Relaxed structures: I4/mcm CuAl2(211) on I41/amd Mo2N(001)

2 cells of CuAl2(211) on 4 of Mo2N(001), with [11-3] along [100]; the film is strained by +2.0% and −3.5% in the plane and +0.8% along its normal. The learned potential PET-MAD placed the film on the substrate, for up to three pairs of terminations. DFT then relaxed up to 6 Å on each side of the interface, with the rest of the substrate held and the rest of the film rigid, and the same atoms of each slab alone.

The interface (40 Al, 20 Cu, 48 Mo and 24 N atoms), relaxed in r2SCAN+rVV10:
132
Lattice="-8.5105 0 0 -4.2552 -8.5105 0 0 0 35.84" pbc="T T F"
N -8.537 -6.458 6.801
N -4.282 -6.458 6.801
N -8.537 -2.203 6.801
N -4.282 -2.203 6.801
Mo -10.663 -6.254 7.096
Mo -6.408 -6.254 7.096
Mo -8.525 -4.286 7.143
Mo -4.269 -4.286 7.143
Mo -6.408 -1.999 7.096
Mo -2.152 -1.999 7.096
Mo -8.525 -0.031 7.143
Mo -4.269 -0.031 7.143
Mo -10.662 -8.503 8.852
Mo -6.407 -8.503 8.852
Mo -6.407 -4.248 8.852
Mo -2.151 -4.248 8.852
Mo -8.54 -6.431 8.97
Mo -4.285 -6.431 8.97
Mo -8.54 -2.176 8.97
Mo -4.285 -2.176 8.97
N -10.677 -6.404 9.092
N -6.421 -6.404 9.092
N -6.421 -2.148 9.092
N -2.166 -2.148 9.092
Mo -8.544 -8.488 10.897
Mo -4.289 -8.488 10.897
Mo -8.544 -4.233 10.897
Mo -4.289 -4.233 10.897
N -10.688 -8.51 10.978
N -6.433 -8.51 10.978
N -6.433 -4.254 10.978
N -2.178 -4.254 10.978
Mo -10.621 -6.38 11.162
Mo -6.366 -6.38 11.162
Mo -6.366 -2.124 11.162
Mo -2.111 -2.124 11.162
Mo -8.498 -6.383 12.8
Mo -4.261 -6.379 12.805
Mo -8.501 -2.121 12.783
Mo -4.257 -2.127 12.799
N -8.527 -8.507 12.996
N -4.269 -8.507 13.01
N -8.541 -4.252 12.995
N -4.272 -4.257 12.987
Mo -6.396 -8.501 13.067
Mo -6.41 -4.253 13.071
Mo -2.139 -4.258 13.069
Mo -6.406 -0.011 13.068
N -8.536 -2.115 14.83
N -8.515 -6.371 14.878
Mo -6.377 -6.395 14.866
N -4.24 -6.381 14.88
Mo -6.399 -2.119 14.884
N -4.282 -2.11 14.873
Mo -2.133 -2.13 14.954
Mo -8.584 -8.483 15.11
Mo -4.33 -8.498 15.129
Mo -10.625 -6.397 15.064
Mo -8.539 -4.24 15.105
Mo -4.226 -4.24 15.088
Mo -6.326 -4.272 16.783
Mo -6.491 -8.482 16.857
N -6.513 -6.395 16.885
Mo -2.162 -4.244 16.863
Mo -8.574 -2.136 16.923
N -6.398 -2.145 16.928
Mo -6.503 -0.052 16.886
Mo -8.642 -6.332 16.979
Mo -4.4 -6.31 16.998
Mo -4.16 -2.087 16.954
N -2.099 -2.132 17.002
N -10.768 -6.366 17.134
Al -4.67 -8.354 18.71
Cu -4.78 -0.056 18.74
Cu -7.6 -4.375 18.873
Al -3.629 -3.792 18.997
Al -5.976 -2.444 18.989
Al -10.935 -6.636 19.109
Al -5.489 -5.645 19.602
Al -8.649 -2.386 19.632
Al -8.136 -6.578 19.732
Cu -9.772 -4.571 19.734
Al -2.766 -0.872 19.663
Cu -6.976 -0.434 19.911
Cu -3.157 -5.041 21.059
Cu -0.768 -0.703 21.149
Al -4.991 -0.059 21.294
Al -7.385 -4.298 21.353
Al -4.573 -3.008 21.578
Al -6.498 -7.316 21.73
Al -12.109 -7.338 21.751
Al -1.658 -3.114 21.791
Al -9.483 -5.957 22.091
Al -7.172 -1.741 22.069
Cu -5.171 -5.343 22.258
Cu -2.958 -1.115 22.261
Cu -7.231 -5.667 23.453
Cu -5.071 -1.408 23.453
Al -3.023 -4.997 23.649
Al -0.806 -0.738 23.653
Al -10.769 -7.934 23.991
Al -8.642 -3.678 23.991
Al -7.88 -7.998 24.116
Al -5.753 -3.742 24.116
Al -5.057 -6.683 24.426
Al -2.93 -2.428 24.426
Cu -9.31 -6.004 24.622
Cu -7.183 -1.749 24.622
Cu -11.419 -6.347 25.808
Cu -9.291 -2.092 25.808
Al -7.166 -5.642 26.016
Al -5.038 -1.386 26.016
Al -4.337 -4.336 26.304
Al -2.209 -0.081 26.304
Al -9.96 -4.407 26.429
Al -7.833 -0.152 26.429
Al -9.265 -7.315 26.759
Al -7.137 -3.06 26.759
Cu -5.047 -6.657 26.934
Cu -2.919 -2.401 26.934
Cu -7.156 -6.984 28.228
Cu -5.028 -2.728 28.228
Al -11.438 -6.579 28.445
Al -9.31 -2.324 28.445
Al -5.637 -5.071 28.726
Al -3.509 -0.816 28.726
Al -8.732 -5.08 28.771
Al -6.604 -0.825 28.771
Al -5.084 -8.193 28.896
Al -2.956 -3.937 28.896
Cu -9.309 -7.477 29.239
Cu -7.181 -3.222 29.239

The strained slab of I4/mcm CuAl2(211) alone (40 Al and 20 Cu atoms), relaxed in r2SCAN+rVV10:
60
Lattice="-8.5105 0 0 -4.2552 -8.5105 0 0 0 24" pbc="T T F"
Cu -9.633 -8.405 6.849
Cu -7.507 -4.146 6.852
Al -5.391 -7.79 7.121
Al -3.265 -3.535 7.122
Al -11.295 -6.608 7.243
Al -9.175 -2.348 7.237
Al -8.021 -6.595 7.292
Al -5.888 -2.341 7.289
Al -5.404 -5.149 7.606
Al -3.275 -0.893 7.607
Cu -9.664 -4.738 7.778
Cu -7.535 -0.487 7.777
Cu -3.233 -5.064 9.105
Cu -1.105 -0.808 9.105
Al -7.548 -4.407 9.317
Al -5.42 -0.152 9.316
Al -6.825 -7.33 9.634
Al -4.698 -3.075 9.634
Al -3.903 -7.399 9.759
Al -1.776 -3.142 9.758
Al -9.628 -6.083 10.035
Al -7.5 -1.828 10.035
Cu -5.367 -5.394 10.212
Cu -3.239 -1.138 10.212
Cu -7.447 -5.748 11.435
Cu -5.319 -1.493 11.435
Al -3.21 -5.081 11.622
Al -1.082 -0.825 11.622
Al -11.012 -8.012 11.941
Al -8.884 -3.757 11.941
Al -8.123 -8.076 12.066
Al -5.995 -3.821 12.066
Al -5.3 -6.761 12.376
Al -3.172 -2.506 12.376
Cu -9.553 -6.083 12.573
Cu -7.425 -1.827 12.573
Cu -11.662 -6.425 13.758
Cu -9.534 -2.17 13.758
Al -7.409 -5.72 13.966
Al -5.281 -1.465 13.966
Al -4.58 -4.415 14.254
Al -2.452 -0.159 14.254
Al -10.203 -4.486 14.379
Al -8.075 -0.23 14.379
Al -9.508 -7.394 14.709
Al -7.38 -3.139 14.709
Cu -5.29 -6.735 14.884
Cu -3.162 -2.48 14.884
Cu -7.398 -7.062 16.179
Cu -5.271 -2.807 16.179
Al -11.681 -6.658 16.396
Al -9.553 -2.402 16.396
Al -8.975 -5.159 16.721
Al -5.879 -5.15 16.677
Al -6.847 -0.904 16.721
Al -3.752 -0.894 16.677
Al -5.326 -8.271 16.847
Al -3.199 -4.016 16.847
Cu -9.552 -7.556 17.19
Cu -7.424 -3.301 17.19
